Relaxed structures from a DFT study of these cases:
- N on O's site near the interface of amorphous HfO2 on amorphous InGaZn4O7
- N on O's site with added H near the interface of amorphous HfO2 on amorphous InGaZn4O7

They can include metastable forms and reference structures, such as a clean host or a free molecule. Learned potentials proposed many of the starting structures, and made any amorphous part.

A periodic cell (Ga11Hf40In11NO156Zn44, charge +4, net moment 1 μB), relaxed in HSE06:
263
Lattice="11 0 0 0 11 0 0 0 26.5684" pbc="T T T"
O 4.44 8.624 0.013
O 2.992 6.47 0.588
O 10.989 7.123 0.583
In 1.48 2.541 0.826
O 6.804 8.987 0.853
O 9.719 9.5 0.917
Zn 0.106 10.841 0.995
Zn 7.356 7.12 1.08
Zn 2.853 8.393 1.238
O 1.887 10.016 1.156
O 6.17 5.581 1.329
O 1.365 4.501 1.423
Zn 5.964 1.728 1.466
O 5.141 10.971 1.492
In 7.996 10.502 1.575
Zn 4.382 5.973 1.919
O 10.831 1.593 1.997
Zn 3.293 0.033 2.118
Zn 10.158 7.941 2.193
O 7.778 1.396 2.339
O 5.253 3.245 2.419
Zn 5.557 9.169 2.391
O 2.584 1.816 2.452
O 8.812 4.065 2.627
Zn 6.832 4.292 2.657
O 4.226 7.858 2.711
Ga 9.273 2.324 2.784
O 8.425 7.237 2.75
Zn 1.491 5.199 3.154
O 3.434 5.478 3.638
O 6.995 9.926 3.575
Zn 0.946 1.77 3.675
In 3.695 3.167 3.703
O 0.083 6.387 3.779
In 8.93 5.644 4.026
O 10.228 9.105 3.958
O 3.851 10.512 4.035
Zn 5.67 0.088 4.444
O 1.692 3.485 4.377
Ga 3.7 7.213 4.371
Zn 8.159 8.646 4.42
O 9.9 1.804 4.524
O 6.971 4.791 4.565
O 2.143 8.272 4.616
Ga 0.347 7.883 4.825
Zn 10.042 10.862 4.841
O 4.973 2.008 4.984
O 1.158 0.26 5.093
Ga 2.606 9.992 5.22
Zn 6.36 3.25 5.473
O 8.097 7.117 5.584
Zn 0.79 4.636 5.673
O 4.893 7.372 5.735
O 9.819 4.843 5.772
Zn 6.357 6.073 5.971
Zn 9.454 2.945 6.135
O 8.818 10.233 6.224
O 5.872 10.768 6.463
Ga 1.068 1.416 6.569
O 10.997 7.894 6.626
Zn 4.572 1.302 6.745
O 7.668 2.292 6.773
O 5.271 4.44 6.811
O 1.926 5.781 6.787
O 0.383 3.051 6.949
Zn 5.113 8.913 6.922
Ga 7.595 0.366 6.988
O 3.034 9.418 6.971
In 9.279 6.462 7.142
O 2.72 1.103 7.307
Zn 3.586 5.049 7.303
O 10.778 0.514 7.59
Zn 10.208 9.48 7.553
Zn 1.82 7.636 7.729
O 7.475 5.496 7.98
Zn 0.919 4.504 8.28
In 6.469 3.64 8.421
O 5.104 2.038 8.496
Ga 2.46 10.542 8.453
O 10.489 5.658 8.629
O 6.002 8.352 8.593
O 7.595 0.137 8.826
O 9.151 8.107 8.828
O 0.987 9.4 8.867
O 2.676 4.183 8.961
Zn 3.237 2.358 9.235
O 3.162 7.209 9.183
Ga 0.087 1.081 9.263
Zn 5.671 0.496 9.496
O 3.98 10.48 9.53
In 6.619 6.452 9.6
O 10.588 3.012 9.672
O 1.824 1 9.754
Zn 4.416 8.554 9.846
In 7.556 9.274 9.874
O 5.279 4.888 9.996
Ga 9.936 6.741 9.96
O 7.247 3.022 10.399
In 3.246 5.592 10.469
O 10.074 0.344 10.558
Zn 8.028 1.231 10.64
N 10.327 3.32 10.847
O 8.474 5.997 10.849
In 0.063 9.339 10.786
O 0.307 7.236 11.057
O 6.444 7.863 11.099
O 3.865 2.193 11.157
O 6.604 10.928 11.172
Zn 5.473 3.394 11.386
O 9.031 8.922 11.414
Zn 8.454 4.161 11.478
In 3.358 0.117 11.566
O 4.19 9.135 11.792
O 1.975 4.779 12.011
O 1.592 10.012 12.02
Zn 10.525 1.511 12.148
Zn 2.413 2.913 12.241
O 3.937 6.566 12.254
Zn 2.542 8.246 12.299
Zn 8.327 7.285 12.433
O 8.714 1.351 12.574
Zn 0.538 5.98 12.671
Ga 5.263 7.833 12.652
Zn 8.692 10.326 12.659
Zn 6.191 0.153 13.097
O 1.099 1.69 13.053
O 5.161 4.018 13.203
O 4.279 0.54 13.445
O 8.31 4.136 13.407
Zn 3.484 5.128 13.589
O 6.703 7.042 13.551
O 9.792 6.573 13.67
O 1.557 7.402 13.654
Zn 6.578 5.048 13.921
O 10.237 9.933 13.878
Zn 1.04 10.797 13.897
O 6.576 1.853 14.082
O 7.354 9.87 14.058
Ga 8.306 2.407 14.175
O 2.952 3.084 14.208
Zn 10.786 8.124 14.369
O 10.883 4.13 14.642
O 4.636 8.319 14.559
Hf 4.795 2.338 14.765
Hf 1.158 2.689 15.028
O 2.241 9.755 15.018
Zn 4.154 10.259 14.975
O 9.471 1.45 15.269
Hf 9.351 5.227 15.252
O 3.114 5.746 15.428
Hf 2.587 7.692 15.437
Hf 8.854 10.297 15.474
O 7.314 5.799 15.626
Hf 6.556 7.753 15.585
O 1.049 0.879 15.734
O 8.257 3.606 16.024
O 8.494 8.3 16.011
O 4.744 0.794 16.148
O 5.098 3.823 16.077
O 0.696 7.655 16.103
O 7.611 0.431 16.572
O 10.42 9.822 16.619
O 1.942 3.32 16.781
O 5.882 9.16 16.933
O 5.425 6.625 16.97
Hf 1.42 10.307 17
O 9.777 5.937 17.065
Hf 3.42 4.696 17.175
O 2.98 8.793 17.167
Hf 8.845 2.034 17.255
Hf 6.668 4.686 17.373
Hf 10.255 7.892 17.525
Hf 5.909 0.117 17.691
O 10.288 3.45 18.055
O 2.078 0.713 18.202
Hf 4.539 7.973 18.188
O 10.276 0.928 18.275
O 7.345 2.928 18.289
O 3.029 6.305 18.338
Hf 0.985 2.306 18.513
O 4.958 4.33 18.507
O 7.723 5.843 18.732
O 0.554 9.227 18.663
O 8.848 8.653 18.88
O 7.573 0.359 19
O 4.807 9.916 18.979
O 0.208 6.649 19.142
O 5.191 1.533 19.229
O 2.375 3.85 19.166
Hf 9.61 5.083 19.167
Hf 9.376 10.601 19.615
O 5.674 7.427 19.813
Hf 4.247 3.269 20.083
Hf 1.843 5.683 20.08
Hf 7.724 7.641 20.232
Hf 7.261 2.026 20.32
O 8.687 3.638 20.39
O 0.679 2.043 20.507
Hf 1.195 8.883 20.481
Hf 4.45 0.018 20.584
O 10.981 4.665 20.738
O 2.753 7.56 20.673
O 2.494 10.366 20.692
O 9.027 1.147 20.849
O 9.009 6.365 20.941
O 5.948 3.448 21.106
O 10.927 10.395 21.055
O 3.414 1.717 21.189
O 3.575 4.975 21.187
O 8.412 9.51 21.258
O 6.246 0.54 21.44
Hf 10.053 2.758 21.576
Hf 4.758 7.384 21.664
Hf 1.627 0.819 21.859
O 4.824 9.442 21.857
O 0.019 7.943 22.018
O 6.799 7.942 22.11
O 1.427 5.89 22.313
Hf 10.246 5.894 22.471
O 5.778 5.89 22.647
Hf 6.736 9.988 22.631
O 7.896 2.555 22.697
O 1.783 3.121 22.941
Hf 10.026 9.842 22.896
O 10.879 1.176 22.965
Hf 6.551 4.066 22.974
Hf 2.946 4.613 23.109
O 1.488 9.696 23.056
O 10.367 3.954 23.204
O 3.623 7.356 23.35
O 8.296 5.421 23.505
Hf 1.589 7.665 23.451
O 4.635 3.473 23.595
O 8.372 10.853 23.555
O 8.951 8.216 23.747
O 2.451 0.876 23.775
Hf 7.182 7.091 24.07
O 5.769 0.647 24.238
O 6.191 8.933 24.439
Hf 0.541 2.471 24.513
O 0.015 6.712 24.497
Hf 7.798 1.472 24.613
Hf 4.036 1.808 24.689
O 2.501 5.672 24.793
Zn 9.166 4.136 24.883
O 10.765 9.725 24.855
O 7.091 3.487 25.006
O 9.544 2.165 25.123
Hf 1.857 10.393 25.105
O 5.673 6.151 25.226
O 2.146 8.366 25.286
Hf 3.961 7.14 25.408
O 2.504 2.871 25.583
O 0.062 4.103 25.739
Hf 9.894 8.088 25.667
O 3.721 0.052 25.751
O 8.227 7.01 25.9
O 0.823 0.941 26.02
Hf 5.613 10.197 25.997
O 7.294 0.431 26.329
O 5.219 2.676 26.333
Zn 6.01 4.523 26.266
Hf 1.132 5.678 26.358

A periodic cell (Ga11Hf40In11O157Zn44), relaxed in r2SCAN:
263
Lattice="11 0 0 0 11 0 0 0 26.5684" pbc="T T T"
O 4.383 8.57 0.071
O 2.936 6.418 0.612
O 10.934 7.099 0.557
In 1.457 2.542 0.789
O 6.721 8.942 0.934
O 9.668 9.476 0.897
Zn 0.068 10.81 1.012
Zn 7.274 7.08 1.099
O 1.846 9.969 1.174
O 6.106 5.528 1.307
Zn 5.824 1.759 1.449
O 1.249 4.483 1.428
Zn 2.831 8.347 1.375
O 5.134 10.939 1.498
In 7.933 10.48 1.62
O 10.787 1.577 1.972
Zn 4.359 5.972 1.995
Zn 3.266 0.036 2.058
Zn 10.103 7.913 2.177
O 7.714 1.424 2.3
O 2.561 1.829 2.416
O 5.267 3.23 2.537
Zn 5.466 9.121 2.527
O 8.817 4.09 2.589
Zn 6.836 4.282 2.652
O 8.355 7.243 2.748
Ga 9.225 2.33 2.755
O 4.136 7.788 2.838
Zn 1.389 5.165 3.182
Zn 0.903 1.787 3.639
O 3.355 5.406 3.62
O 0.036 6.507 3.626
O 6.961 9.947 3.601
In 3.648 3.173 3.751
O 10.149 9.18 3.899
O 3.887 10.587 3.943
In 8.946 5.671 4.018
Zn 5.685 0.197 4.427
O 1.614 3.474 4.402
O 9.857 1.848 4.505
O 2.081 8.386 4.503
Zn 8.139 8.705 4.486
O 7.004 4.808 4.558
Ga 3.462 7.055 4.6
Ga 0.312 7.972 4.741
Zn 10.033 10.917 4.808
O 1.159 0.307 5.048
O 4.96 2.047 5.046
Ga 2.643 10.053 5.13
Zn 6.316 3.326 5.52
O 8.072 7.146 5.608
O 4.887 7.421 5.707
Zn 0.963 4.704 5.822
O 9.942 4.926 5.755
Zn 6.335 6.145 5.873
Zn 9.461 3.04 6.094
O 8.838 10.245 6.201
O 2.275 6.092 6.256
O 5.921 10.799 6.439
Ga 1.079 1.463 6.53
O 10.948 7.938 6.534
Zn 4.585 1.276 6.781
O 7.705 2.338 6.761
O 5.371 4.615 6.892
Zn 5.137 8.96 6.875
O 3.168 9.604 6.855
Ga 7.634 0.409 6.967
O 0.371 3.097 6.952
In 9.339 6.502 7.143
O 2.722 1.232 7.32
Zn 3.683 5.391 7.442
Zn 10.256 9.536 7.52
O 10.853 0.511 7.595
Zn 1.58 7.425 7.778
O 7.773 5.398 8.129
In 6.583 3.615 8.423
Ga 2.456 10.572 8.364
O 5.136 2.056 8.511
O 10.993 5.983 8.506
Zn 0.736 4.216 8.584
O 6.039 8.318 8.575
O 7.629 0.154 8.811
O 9.276 8.145 8.849
O 1.096 9.291 8.77
O 2.641 4.21 8.86
O 3.244 7.003 8.948
Ga 0.063 1.26 9.247
Zn 3.239 2.383 9.18
O 4.01 10.461 9.425
Zn 5.709 0.485 9.466
O 10.451 3.042 9.555
In 6.701 6.415 9.585
Zn 4.349 8.498 9.64
O 1.818 0.982 9.738
Ga 10.125 6.759 9.946
In 7.599 9.267 9.865
O 5.318 4.871 10.017
O 10.092 0.368 10.517
O 7.293 3.012 10.458
In 3.269 5.503 10.462
Zn 8.079 1.222 10.619
In 0.071 9.415 10.65
O 8.699 5.985 10.842
O 10.444 3.324 11.021
O 3.838 2.226 11.142
O 0.51 7.292 11.07
O 6.593 7.802 11.144
O 6.614 10.913 11.169
Zn 5.512 3.364 11.376
Zn 8.633 4.121 11.428
O 9.097 8.933 11.439
In 3.431 0.085 11.47
O 4.163 9.027 11.611
O 1.631 10.002 11.932
Zn 10.568 1.608 12.049
Zn 2.447 8.121 12.033
O 1.979 4.743 12.088
O 3.932 6.529 12.247
Zn 2.379 2.839 12.277
Zn 8.321 7.278 12.371
O 8.755 1.304 12.581
Ga 5.257 7.822 12.571
Zn 0.549 5.973 12.679
Zn 8.745 10.319 12.682
Zn 6.237 0.13 13.09
O 1.04 1.625 13.213
O 5.179 3.995 13.216
O 4.316 0.524 13.398
O 8.356 4.129 13.409
Zn 3.484 5.095 13.583
O 6.669 7.039 13.558
O 1.568 7.505 13.615
O 9.808 6.575 13.657
Zn 1.07 10.69 13.695
Zn 6.608 5.049 13.882
O 10.265 9.936 13.938
O 6.608 1.823 14.11
Ga 8.341 2.379 14.115
O 7.376 9.844 14.108
O 2.952 3.036 14.23
Zn 10.781 8.116 14.368
O 4.609 8.402 14.517
O 10.937 4.169 14.698
Hf 4.822 2.36 14.757
Zn 4.153 10.32 14.961
Hf 1.139 2.69 15.086
O 2.176 9.995 15.09
Hf 9.358 5.244 15.245
O 9.486 1.459 15.264
Hf 2.634 7.775 15.335
O 3.147 5.837 15.401
Hf 8.889 10.296 15.514
O 7.331 5.817 15.616
Hf 6.589 7.779 15.558
O 8.528 8.29 16.024
O 8.285 3.639 16.06
O 5.127 3.85 16.055
O 0.74 7.694 16.083
O 4.755 0.823 16.156
O 0.892 1.204 16.337
O 7.66 0.425 16.638
O 10.444 9.849 16.696
O 2.04 3.452 16.766
O 5.415 6.628 16.939
O 5.924 9.169 16.931
O 9.812 5.947 17.051
O 3.044 8.817 17.091
Hf 1.456 10.335 17.087
Hf 3.484 4.801 17.168
Hf 8.902 2.057 17.256
Hf 6.709 4.656 17.36
Hf 10.327 7.878 17.543
Hf 5.92 0.124 17.709
O 10.335 3.448 18.046
Hf 4.555 7.974 18.174
O 7.361 2.877 18.289
O 2.224 0.622 18.387
O 10.229 0.912 18.368
Hf 1.069 2.237 18.371
O 3.067 6.352 18.406
O 4.989 4.338 18.506
O 7.734 5.802 18.697
O 0.712 9.129 18.658
O 8.906 8.623 18.913
O 4.794 9.911 18.971
O 7.492 0.292 19.095
O 0.21 6.605 19.136
O 5.177 1.539 19.228
O 2.373 3.842 19.171
Hf 9.623 5.069 19.151
Hf 9.318 10.602 19.647
O 5.673 7.428 19.823
Hf 4.238 3.264 20.072
Hf 1.824 5.635 20.132
Hf 7.718 7.669 20.279
O 0.694 1.999 20.43
Hf 7.244 2.022 20.389
O 8.708 3.617 20.384
Hf 1.191 8.87 20.542
Hf 4.425 0.017 20.579
O 10.98 4.651 20.738
O 2.713 7.516 20.779
O 2.494 10.342 20.77
O 9.009 1.141 20.898
O 8.985 6.351 20.928
O 10.888 10.357 21.043
O 5.933 3.48 21.096
O 3.418 1.725 21.198
O 3.534 4.913 21.249
O 8.365 9.496 21.282
O 6.197 0.536 21.472
Hf 10.126 2.743 21.518
Hf 4.728 7.362 21.69
O 4.796 9.428 21.849
Hf 1.631 0.843 21.873
O 10.989 7.889 22.019
O 6.767 7.938 22.151
O 1.399 5.817 22.347
Hf 10.184 5.877 22.504
O 5.744 5.875 22.644
O 7.764 2.505 22.675
Hf 6.663 9.995 22.699
O 1.639 3.033 22.813
O 10.837 1.121 22.938
Hf 9.989 9.847 22.908
Hf 6.513 4.055 23.015
O 1.444 9.639 23.06
O 10.281 3.911 23.193
Hf 2.853 4.477 23.151
O 3.635 7.396 23.399
O 8.275 5.457 23.465
Hf 1.585 7.608 23.456
O 8.336 10.864 23.548
O 4.597 3.422 23.606
O 2.412 0.861 23.802
O 8.905 8.224 23.762
Hf 7.128 7.065 24.102
O 5.732 0.567 24.232
Hf 0.465 2.418 24.499
O 10.96 6.694 24.485
O 6.137 8.889 24.486
Hf 7.733 1.461 24.644
Hf 4.07 1.807 24.844
O 2.446 5.661 24.771
Zn 9.111 4.114 24.915
O 10.715 9.747 24.865
O 7.167 3.541 25.001
O 9.517 2.071 25.121
Hf 1.825 10.359 25.098
O 5.623 6.068 25.233
O 2.087 8.324 25.3
O 2.374 2.943 25.445
Hf 3.926 7.091 25.456
O 10.969 4.096 25.713
Hf 9.845 8.097 25.671
O 3.674 10.993 25.788
O 8.172 7.021 25.919
O 0.815 0.919 26.038
Hf 5.57 10.145 26.062
O 7.296 0.332 26.303
Zn 5.883 4.354 26.289
O 5.067 2.566 26.375
Hf 1.075 5.66 26.356

A periodic cell (Ga11HHf40In11NO156Zn44, charge +1, net moment 1 μB), relaxed in r2SCAN:
264
Lattice="11 0 0 0 11 0 0 0 26.5684" pbc="T T T"
O 4.375 8.61 0.156
O 10.956 7.1 0.541
O 2.952 6.459 0.666
In 1.473 2.479 0.855
O 6.775 8.947 0.897
O 9.718 9.477 0.859
Zn 7.333 7.082 1.086
Zn 0.169 10.752 1.052
O 6.177 5.523 1.319
Zn 5.906 1.759 1.402
O 1.29 4.444 1.479
Zn 2.846 8.338 1.457
O 5.164 10.95 1.532
O 1.845 9.927 1.564
In 7.991 10.487 1.571
O 10.865 1.532 2.033
Zn 4.426 5.989 1.965
Zn 3.329 0.021 2.172
Zn 10.189 7.918 2.156
O 7.791 1.396 2.344
O 2.63 1.822 2.482
Zn 5.537 9.111 2.484
O 5.399 3.198 2.565
O 8.91 4.062 2.626
Zn 6.931 4.306 2.662
O 8.446 7.22 2.742
Ga 9.305 2.3 2.78
O 4.243 7.773 2.881
Zn 1.491 5.14 3.219
O 3.463 5.385 3.617
O 0.135 6.482 3.641
O 7.059 9.911 3.572
Zn 0.994 1.78 3.715
In 3.75 3.172 3.734
O 10.254 9.143 3.909
In 9.069 5.648 4.035
O 4.014 10.557 4.028
Zn 5.823 0.209 4.366
O 1.735 3.47 4.448
Zn 8.217 8.613 4.376
O 9.963 1.813 4.528
O 7.124 4.813 4.591
Ga 3.629 7.025 4.591
O 2.2 8.332 4.596
Ga 0.411 7.935 4.751
Zn 10.135 10.879 4.789
O 5.059 2.025 5.027
O 1.282 0.267 5.117
Ga 2.757 10.011 5.175
Zn 6.413 3.303 5.46
O 8.259 7.132 5.602
O 5.052 7.354 5.717
O 10.071 4.89 5.781
Zn 1.084 4.653 5.898
Zn 6.518 6.094 6.013
Zn 9.588 3.009 6.098
O 8.975 10.296 6.231
O 2.395 6.07 6.256
O 6.058 10.814 6.384
Ga 1.204 1.364 6.636
O 0.094 7.887 6.566
O 7.805 2.367 6.748
Zn 5.407 8.961 6.723
Zn 4.716 1.269 6.76
O 5.397 4.492 6.854
O 3.322 9.476 6.895
Ga 7.744 0.44 6.964
O 0.48 3.007 6.956
In 9.477 6.465 7.167
O 2.879 1.138 7.396
Zn 3.743 5.278 7.432
Zn 2.016 7.65 7.528
Zn 10.346 9.495 7.49
O 0.078 0.36 7.712
O 7.682 5.494 7.981
O 6.389 8.339 8.347
In 6.631 3.636 8.397
Ga 2.691 10.48 8.444
O 5.27 2.01 8.487
Zn 0.67 3.984 8.715
O 10.702 5.65 8.696
O 7.729 0.231 8.787
O 2.646 4.153 8.83
O 3.502 6.926 8.828
O 1.391 9.159 8.75
O 9.442 8.183 8.884
Zn 3.352 2.371 9.191
Ga 0.249 1.044 9.409
Zn 4.665 8.365 9.437
Zn 5.763 0.545 9.62
In 6.75 6.459 9.572
O 4.208 10.251 9.584
O 2.042 0.768 9.833
In 7.709 9.334 9.845
O 10.737 2.702 9.854
O 5.391 4.888 9.996
Ga 10.067 6.727 10.033
O 10.136 0 10.426
O 7.426 3.162 10.406
In 3.354 5.506 10.401
Zn 8.233 1.368 10.454
In 0.24 9.262 10.517
H 0.094 4.752 10.944
O 8.487 6.17 10.881
O 6.077 7.994 10.853
O 4.128 2.095 11.016
O 0.496 7.282 11.047
O 6.896 -0.001 11.125
Zn 5.622 3.377 11.376
In 3.414 0.029 11.526
Zn 8.586 4.319 11.547
O 8.964 8.896 11.509
Zn 10.697 2.565 11.833
N 10.597 4.561 11.812
O 2.366 4.558 11.966
O 1.711 9.812 11.98
O 3.756 6.885 12.083
Zn 2.129 7.92 12.194
O 9.034 1.597 12.329
Zn 9.312 10.646 12.286
Zn 2.745 2.671 12.372
Zn 8.327 7.448 12.608
Ga 5.191 7.97 12.587
O 4.744 9.76 12.591
O 1.016 1.834 12.976
Zn 6.378 10.832 12.991
O 5.145 4.039 13.16
Zn 0.315 5.673 13.199
O 6.578 7.058 13.423
O 3.7 0.96 13.459
O 8.207 4.157 13.477
Zn 3.44 5.138 13.569
O 6.531 1.668 13.805
O 1.392 7.18 13.789
Zn 1.062 10.925 13.755
Ga 8.257 2.344 13.902
Zn 6.506 5.112 13.934
O 9.591 6.711 13.926
O 10.232 10.021 13.862
O 7.213 9.61 14.264
O 2.928 3.241 14.366
Zn 10.769 8.217 14.42
Zn 4.067 10.283 14.619
Hf 4.785 2.279 14.685
O 10.885 4.31 14.719
O 4.527 8.239 14.717
O 2.167 9.738 14.912
Hf 1.12 2.748 14.996
O 9.321 1.553 15.186
Hf 9.251 5.298 15.422
O 3.103 5.774 15.406
Hf 8.761 10.348 15.386
Hf 2.589 7.731 15.465
O 1.009 0.909 15.623
O 7.24 5.907 15.609
Hf 6.507 7.866 15.552
O 4.757 0.71 16.012
O 5.071 3.788 16.042
O 8.48 8.358 16.121
O 8.163 3.754 16.187
O 0.663 7.86 16.195
O 7.538 0.469 16.539
O 10.312 9.975 16.572
O 1.818 3.359 16.809
Hf 1.344 10.331 16.911
O 5.359 6.603 17.009
O 5.877 9.129 17.017
Hf 3.368 4.675 17.116
Hf 8.721 2.081 17.232
O 9.783 6.044 17.191
O 2.909 8.828 17.206
Hf 6.568 4.72 17.38
Hf 10.127 8.053 17.506
Hf 5.839 0.099 17.67
O 1.966 0.762 18.106
O 10.209 3.523 18.064
Hf 4.468 7.948 18.212
O 10.156 1.026 18.27
O 7.229 2.888 18.323
O 2.957 6.272 18.297
Hf 0.888 2.348 18.524
O 4.86 4.295 18.498
O 7.635 5.805 18.742
O 0.335 9.442 18.655
O 8.744 8.692 18.919
O 7.492 0.321 18.998
O 4.734 9.907 18.974
O 5.084 1.514 19.212
O 2.289 3.836 19.221
Hf 9.506 5.11 19.211
O 0.292 6.91 19.332
Hf 9.354 10.627 19.578
O 5.625 7.441 19.841
Hf 4.165 3.251 20.091
Hf 1.82 5.7 20.093
Hf 7.181 1.997 20.324
Hf 7.645 7.728 20.311
O 8.617 3.645 20.392
Hf 1.058 8.787 20.391
O 0.603 2.017 20.518
O 2.749 7.59 20.619
O 2.379 10.336 20.557
Hf 4.337 10.99 20.563
O 10.919 4.696 20.731
O 8.966 1.137 20.848
O 8.957 6.423 20.927
O 5.875 3.43 21.109
O 10.86 10.358 21.064
O 3.311 1.692 21.182
O 3.559 5.02 21.189
O 8.33 9.533 21.287
O 6.145 0.53 21.436
Hf 9.989 2.75 21.585
Hf 4.671 7.388 21.68
Hf 1.563 0.732 21.838
O 4.683 9.457 21.898
O 10.932 7.994 22.067
O 6.688 8 22.171
O 1.389 5.949 22.307
Hf 10.196 5.909 22.473
O 7.836 2.535 22.672
O 5.726 5.891 22.652
Hf 6.556 10.054 22.736
O 10.822 1.164 22.95
Hf 9.86 9.871 22.853
O 1.718 3.265 22.965
Hf 6.527 4.073 22.973
O 1.635 9.721 22.992
Hf 2.943 4.69 23.141
O 10.284 3.952 23.209
O 8.256 5.49 23.425
O 3.548 7.277 23.367
Hf 1.519 7.714 23.465
O 4.608 3.485 23.633
O 8.26 10.888 23.572
O 2.353 0.998 23.777
O 8.814 8.267 23.785
Hf 7.087 7.074 24.096
O 5.705 0.582 24.232
Hf 0.525 2.474 24.495
O 10.942 6.714 24.466
O 6.02 8.88 24.516
Hf 7.741 1.514 24.663
O 10.774 9.661 24.726
Hf 4.045 1.884 24.85
Zn 9.122 4.151 24.905
O 2.446 5.673 24.866
O 7.172 3.584 24.973
Hf 1.83 10.43 24.985
O 9.529 2.092 25.112
O 5.583 6.113 25.266
O 2.138 8.415 25.286
Hf 3.896 7.162 25.479
O 2.381 2.906 25.595
Hf 9.841 8.083 25.634
O 10.964 4.104 25.742
O 3.643 0.023 25.773
O 8.187 6.972 25.899
O 0.807 0.863 26.055
Hf 5.537 10.176 26.069
O 7.256 0.401 26.333
Zn 5.89 4.392 26.263
O 5.103 2.591 26.371
Hf 1.09 5.617 26.414
